Relaxed structures from a DFT study of the reaction GeH4(g) → GeH3* + H* (dissociative adsorption; GeH3 goes to the Ge atom and H to the Si atom) at the two atoms of one dimer (bare Si and bare Ge) on otherwise H-covered Si(001)-2×1

They can include metastable forms and reference structures, such as a clean host or a free molecule. Learned potentials proposed many of the starting structures, and made any amorphous part.

A slab (Ge2H50Si111), relaxed in r2SCAN+rVV10 with the first 64 atoms held:
163
Lattice="15.3748 0 0 0 15.3748 0 0 0 27.5" pbc="T T F"
H 1.922 0.789 6
H 5.766 0.789 6
H 9.609 0.789 6
H 13.453 0.789 6
H 1.922 3.055 6
H 5.766 3.055 6
H 9.609 3.055 6
H 13.453 3.055 6
H 1.922 4.633 6
H 5.766 4.633 6
H 9.609 4.633 6
H 13.453 4.633 6
H 1.922 6.899 6
H 5.766 6.899 6
H 9.609 6.899 6
H 13.453 6.899 6
H 1.922 8.476 6
H 5.766 8.476 6
H 9.609 8.476 6
H 13.453 8.476 6
H 1.922 10.742 6
H 5.766 10.742 6
H 9.609 10.742 6
H 13.453 10.742 6
H 1.922 12.32 6
H 5.766 12.32 6
H 9.609 12.32 6
H 13.453 12.32 6
H 1.922 14.586 6
H 5.766 14.586 6
H 9.609 14.586 6
H 13.453 14.586 6
Si 1.922 1.922 6.968
Si 5.766 1.922 6.968
Si 9.609 1.922 6.968
Si 13.453 1.922 6.968
Si 1.922 5.766 6.968
Si 5.766 5.766 6.968
Si 9.609 5.766 6.968
Si 13.453 5.766 6.968
Si 1.922 9.609 6.968
Si 5.766 9.609 6.968
Si 9.609 9.609 6.968
Si 13.453 9.609 6.968
Si 1.922 13.453 6.968
Si 5.766 13.453 6.968
Si 9.609 13.453 6.968
Si 13.453 13.453 6.968
Si 0 1.922 8.327
Si 3.844 1.922 8.327
Si 7.687 1.922 8.327
Si 11.531 1.922 8.327
Si 0 5.766 8.327
Si 3.844 5.766 8.327
Si 7.687 5.766 8.327
Si 11.531 5.766 8.327
Si 0 9.609 8.327
Si 3.844 9.609 8.327
Si 7.687 9.609 8.327
Si 11.531 9.609 8.327
Si 0 13.453 8.327
Si 3.844 13.453 8.327
Si 7.687 13.453 8.327
Si 11.531 13.453 8.327
Si 3.878 0 9.686
Si 7.656 0 9.685
Si 11.564 0 9.684
Si 15.343 0 9.683
Si 3.875 3.844 9.684
Si 7.653 3.844 9.684
Si 11.564 3.843 9.683
Si 15.338 3.844 9.685
Si 3.874 7.687 9.683
Si 7.66 7.687 9.684
Si 11.57 7.687 9.682
Si 15.339 7.687 9.684
Si 3.875 11.531 9.684
Si 7.654 11.531 9.684
Si 11.564 11.532 9.682
Si 15.338 11.53 9.685
Si 1.923 0 10.959
Si 9.609 0 10.96
Si 1.92 3.844 10.958
Si 9.608 3.841 10.955
Si 1.92 7.687 10.958
Si 9.616 7.687 10.956
Si 1.92 11.531 10.958
Si 9.608 11.534 10.955
Si 5.768 0 11.129
Si 13.455 0 11.123
Si 5.764 3.842 11.127
Si 13.449 3.848 11.128
Si 5.767 7.687 11.119
Si 13.455 7.687 11.131
Si 5.764 11.533 11.126
Si 13.449 11.527 11.128
Si 1.922 1.923 12.275
Si 9.613 1.922 12.275
Si 1.917 5.766 12.275
Si 9.652 5.765 12.271
Si 1.917 9.609 12.274
Si 9.653 9.61 12.27
Si 1.922 13.453 12.275
Si 9.613 13.452 12.275
Si 5.769 1.923 12.533
Si 13.452 1.922 12.523
Si 5.76 5.771 12.524
Si 13.428 5.766 12.534
Si 5.76 9.604 12.523
Si 13.429 9.609 12.533
Si 5.769 13.451 12.533
Si 13.452 13.453 12.523
Si 7.806 5.742 13.741
Si 7.807 9.631 13.739
Si 0.108 1.922 13.766
Si 3.735 1.922 13.769
Si 7.802 1.925 13.772
Si 11.426 1.924 13.767
Si 0.093 5.761 13.756
Si 3.73 5.766 13.773
Si 11.418 5.834 13.808
Si 11.419 9.54 13.807
Si 0.093 9.613 13.756
Si 3.73 9.609 13.773
Si 7.802 13.45 13.772
Si 0.107 13.453 13.766
Si 3.735 13.453 13.769
Si 11.426 13.45 13.767
Si 8.699 7.688 14.705
Si 0.716 0 14.986
Si 3.124 0 14.988
Si 8.414 0 14.99
Si 10.823 0 14.984
Si 0.711 3.847 14.985
Si 3.12 3.843 14.988
Si 8.442 3.846 14.985
Si 10.85 3.864 14.97
Si 0.682 7.687 14.972
Si 3.082 7.688 14.977
Si 0.711 11.528 14.984
Si 3.12 11.532 14.988
Si 8.442 11.528 14.983
Si 10.85 11.51 14.969
Ge 11.062 7.688 15.395
H 0.182 -0.001 16.38
H 3.66 0 16.382
H 7.879 -0.001 16.384
H 11.355 0 16.379
H 0.179 3.846 16.38
H 3.658 3.848 16.383
H 11.359 3.84 16.375
H 7.889 3.876 16.374
H 5.918 6.413 16.439
H 0.162 7.687 16.372
H 3.566 7.689 16.393
H 8.059 7.688 16.391
H 5.914 8.957 16.412
H 0.179 11.528 16.379
H 3.657 11.527 16.383
H 7.887 11.493 16.372
H 11.358 11.534 16.374
Ge 6.552 7.692 16.944
H 6.758 7.707 18.449

A slab (Ge2H50Si111), relaxed in r2SCAN+rVV10 with the first 64 atoms held:
163
Lattice="15.3748 0 0 0 15.3748 0 0 0 27.5" pbc="T T F"
H 1.922 0.789 6
H 5.766 0.789 6
H 9.609 0.789 6
H 13.453 0.789 6
H 1.922 3.055 6
H 5.766 3.055 6
H 9.609 3.055 6
H 13.453 3.055 6
H 1.922 4.633 6
H 5.766 4.633 6
H 9.609 4.633 6
H 13.453 4.633 6
H 1.922 6.899 6
H 5.766 6.899 6
H 9.609 6.899 6
H 13.453 6.899 6
H 1.922 8.476 6
H 5.766 8.476 6
H 9.609 8.476 6
H 13.453 8.476 6
H 1.922 10.742 6
H 5.766 10.742 6
H 9.609 10.742 6
H 13.453 10.742 6
H 1.922 12.32 6
H 5.766 12.32 6
H 9.609 12.32 6
H 13.453 12.32 6
H 1.922 14.586 6
H 5.766 14.586 6
H 9.609 14.586 6
H 13.453 14.586 6
Si 1.922 1.922 6.968
Si 5.766 1.922 6.968
Si 9.609 1.922 6.968
Si 13.453 1.922 6.968
Si 1.922 5.766 6.968
Si 5.766 5.766 6.968
Si 9.609 5.766 6.968
Si 13.453 5.766 6.968
Si 1.922 9.609 6.968
Si 5.766 9.609 6.968
Si 9.609 9.609 6.968
Si 13.453 9.609 6.968
Si 1.922 13.453 6.968
Si 5.766 13.453 6.968
Si 9.609 13.453 6.968
Si 13.453 13.453 6.968
Si 0 1.922 8.327
Si 3.844 1.922 8.327
Si 7.687 1.922 8.327
Si 11.531 1.922 8.327
Si 0 5.766 8.327
Si 3.844 5.766 8.327
Si 7.687 5.766 8.327
Si 11.531 5.766 8.327
Si 0 9.609 8.327
Si 3.844 9.609 8.327
Si 7.687 9.609 8.327
Si 11.531 9.609 8.327
Si 0 13.453 8.327
Si 3.844 13.453 8.327
Si 7.687 13.453 8.327
Si 11.531 13.453 8.327
Si 3.878 0 9.685
Si 7.656 0 9.684
Si 11.565 0 9.684
Si 15.343 0 9.683
Si 3.873 3.843 9.683
Si 7.654 3.843 9.682
Si 11.565 3.844 9.684
Si 15.337 3.845 9.686
Si 3.874 7.687 9.683
Si 7.661 7.687 9.684
Si 11.57 7.687 9.684
Si 15.338 7.687 9.685
Si 3.873 11.532 9.683
Si 7.654 11.532 9.682
Si 11.565 11.531 9.685
Si 15.337 11.53 9.686
Si 1.922 0 10.958
Si 9.611 0 10.959
Si 1.919 3.844 10.958
Si 9.608 3.841 10.955
Si 1.92 7.687 10.957
Si 9.615 7.687 10.959
Si 1.919 11.531 10.958
Si 9.607 11.533 10.955
Si 5.768 0 11.128
Si 13.455 0 11.124
Si 5.764 3.839 11.121
Si 13.45 3.851 11.133
Si 5.768 7.687 11.117
Si 13.455 7.687 11.134
Si 5.764 11.535 11.121
Si 13.45 11.524 11.133
Si 1.922 1.922 12.274
Si 9.614 1.922 12.273
Si 1.918 5.766 12.274
Si 9.65 5.764 12.274
Si 1.918 9.609 12.274
Si 9.65 9.61 12.275
Si 1.922 13.453 12.274
Si 9.614 13.452 12.274
Si 5.768 1.923 12.53
Si 13.453 1.922 12.524
Si 5.757 5.766 12.515
Si 13.433 5.77 12.543
Si 5.757 9.609 12.515
Si 13.433 9.605 12.543
Si 5.768 13.452 12.53
Si 13.454 13.453 12.524
Si 7.796 5.734 13.74
Si 7.795 9.643 13.739
Si 0.109 1.922 13.767
Si 3.735 1.922 13.767
Si 7.802 1.923 13.768
Si 11.426 1.925 13.767
Si 0.103 5.768 13.766
Si 3.733 5.764 13.766
Si 11.416 5.834 13.812
Si 11.417 9.542 13.812
Si 0.103 9.607 13.766
Si 3.733 9.61 13.766
Si 0.109 13.452 13.767
Si 3.735 13.453 13.767
Si 7.802 13.451 13.769
Si 11.427 13.451 13.767
Si 8.671 7.688 14.689
Si 0.718 0 14.985
Si 3.126 0 14.986
Si 8.413 0 14.988
Si 10.822 0 14.983
Si 0.716 3.846 14.985
Si 3.124 3.843 14.985
Si 8.44 3.841 14.984
Si 10.848 3.863 14.973
Si 0.717 7.687 14.988
Si 3.126 7.687 14.983
Si 0.715 11.528 14.985
Si 3.124 11.532 14.986
Si 8.441 11.534 14.986
Si 10.848 11.512 14.972
Ge 11.027 7.688 15.384
H 7.63 7.715 16.197
H 0.184 0 16.38
H 3.662 0 16.38
H 7.877 0.001 16.382
H 11.353 0.001 16.379
H 0.185 3.843 16.381
H 3.662 3.846 16.379
H 11.353 3.839 16.379
H 7.882 3.864 16.371
H 0.19 7.687 16.385
H 3.67 7.688 16.376
H 0.185 11.531 16.381
H 3.662 11.529 16.379
H 7.885 11.505 16.373
H 11.356 11.537 16.378
Ge 8.01 7.593 17.739
H 8.803 6.313 17.884
H 8.796 8.843 18.07
H 6.647 7.538 18.415

A slab (Ge2H50Si111), relaxed in r2SCAN+rVV10 with the first 64 atoms held:
163
Lattice="15.3748 0 0 0 15.3748 0 0 0 27.5" pbc="T T F"
H 1.922 0.789 6
H 5.766 0.789 6
H 9.609 0.789 6
H 13.453 0.789 6
H 1.922 3.055 6
H 5.766 3.055 6
H 9.609 3.055 6
H 13.453 3.055 6
H 1.922 4.633 6
H 5.766 4.633 6
H 9.609 4.633 6
H 13.453 4.633 6
H 1.922 6.899 6
H 5.766 6.899 6
H 9.609 6.899 6
H 13.453 6.899 6
H 1.922 8.476 6
H 5.766 8.476 6
H 9.609 8.476 6
H 13.453 8.476 6
H 1.922 10.742 6
H 5.766 10.742 6
H 9.609 10.742 6
H 13.453 10.742 6
H 1.922 12.32 6
H 5.766 12.32 6
H 9.609 12.32 6
H 13.453 12.32 6
H 1.922 14.586 6
H 5.766 14.586 6
H 9.609 14.586 6
H 13.453 14.586 6
Si 1.922 1.922 6.968
Si 5.766 1.922 6.968
Si 9.609 1.922 6.968
Si 13.453 1.922 6.968
Si 1.922 5.766 6.968
Si 5.766 5.766 6.968
Si 9.609 5.766 6.968
Si 13.453 5.766 6.968
Si 1.922 9.609 6.968
Si 5.766 9.609 6.968
Si 9.609 9.609 6.968
Si 13.453 9.609 6.968
Si 1.922 13.453 6.968
Si 5.766 13.453 6.968
Si 9.609 13.453 6.968
Si 13.453 13.453 6.968
Si 0 1.922 8.327
Si 3.844 1.922 8.327
Si 7.687 1.922 8.327
Si 11.531 1.922 8.327
Si 0 5.766 8.327
Si 3.844 5.766 8.327
Si 7.687 5.766 8.327
Si 11.531 5.766 8.327
Si 0 9.609 8.327
Si 3.844 9.609 8.327
Si 7.687 9.609 8.327
Si 11.531 9.609 8.327
Si 0 13.453 8.327
Si 3.844 13.453 8.327
Si 7.687 13.453 8.327
Si 11.531 13.453 8.327
Si 3.878 0 9.685
Si 7.656 0 9.685
Si 11.565 0 9.684
Si 15.343 0 9.683
Si 3.873 3.843 9.683
Si 7.654 3.843 9.682
Si 11.565 3.844 9.685
Si 15.337 3.845 9.686
Si 3.874 7.687 9.683
Si 7.661 7.687 9.684
Si 11.57 7.687 9.684
Si 15.338 7.687 9.685
Si 3.873 11.532 9.683
Si 7.654 11.532 9.682
Si 11.566 11.531 9.684
Si 15.337 11.53 9.686
Si 1.922 0 10.958
Si 9.61 -0.001 10.96
Si 1.919 3.844 10.958
Si 9.607 3.841 10.956
Si 1.92 7.687 10.957
Si 9.616 7.687 10.958
Si 1.919 11.531 10.958
Si 9.608 11.533 10.955
Si 5.769 0 11.128
Si 13.455 0 11.124
Si 5.764 3.839 11.121
Si 13.45 3.851 11.134
Si 5.767 7.687 11.117
Si 13.455 7.687 11.134
Si 5.764 11.536 11.12
Si 13.45 11.524 11.133
Si 1.922 1.922 12.274
Si 9.614 1.922 12.274
Si 1.918 5.766 12.274
Si 9.651 5.764 12.275
Si 1.918 9.609 12.274
Si 9.651 9.61 12.273
Si 1.922 13.452 12.274
Si 9.614 13.451 12.274
Si 5.768 1.923 12.53
Si 13.453 1.922 12.524
Si 5.757 5.766 12.515
Si 13.433 5.77 12.543
Si 5.757 9.609 12.514
Si 13.433 9.605 12.542
Si 5.768 13.452 12.53
Si 13.453 13.452 12.524
Si 7.796 5.734 13.739
Si 7.796 9.643 13.734
Si 0.109 1.922 13.767
Si 3.735 1.921 13.767
Si 7.802 1.923 13.769
Si 11.427 1.924 13.768
Si 0.103 5.768 13.766
Si 3.733 5.764 13.766
Si 11.417 5.834 13.812
Si 11.417 9.541 13.811
Si 0.103 9.607 13.766
Si 3.733 9.61 13.766
Si 11.426 13.449 13.768
Si 0.109 13.452 13.767
Si 3.735 13.453 13.767
Si 7.801 13.451 13.77
Si 8.668 7.69 14.691
Si 0.718 0 14.985
Si 3.126 0 14.986
Si 8.413 -0.001 14.989
Si 10.822 -0.001 14.984
Si 0.715 3.846 14.985
Si 3.124 3.842 14.985
Si 8.439 3.842 14.985
Si 10.848 3.863 14.972
Si 0.717 7.687 14.988
Si 3.126 7.687 14.983
Si 0.716 11.528 14.985
Si 3.124 11.531 14.985
Si 8.439 11.532 14.984
Si 10.847 11.51 14.972
Ge 11.026 7.688 15.385
H 7.624 7.728 16.18
H 0.185 -0.001 16.381
H 3.662 0 16.38
H 7.877 -0.001 16.383
H 11.353 -0.001 16.38
H 0.185 3.843 16.381
H 3.662 3.845 16.379
H 11.353 3.84 16.379
H 7.882 3.868 16.372
H 0.191 7.687 16.385
H 3.671 7.688 16.376
H 0.186 11.531 16.381
H 3.663 11.528 16.379
H 7.885 11.5 16.372
H 11.349 11.53 16.38
Ge 8.002 7.663 17.729
H 8.747 6.361 17.93
H 8.828 8.898 18.012
H 6.633 7.681 18.393
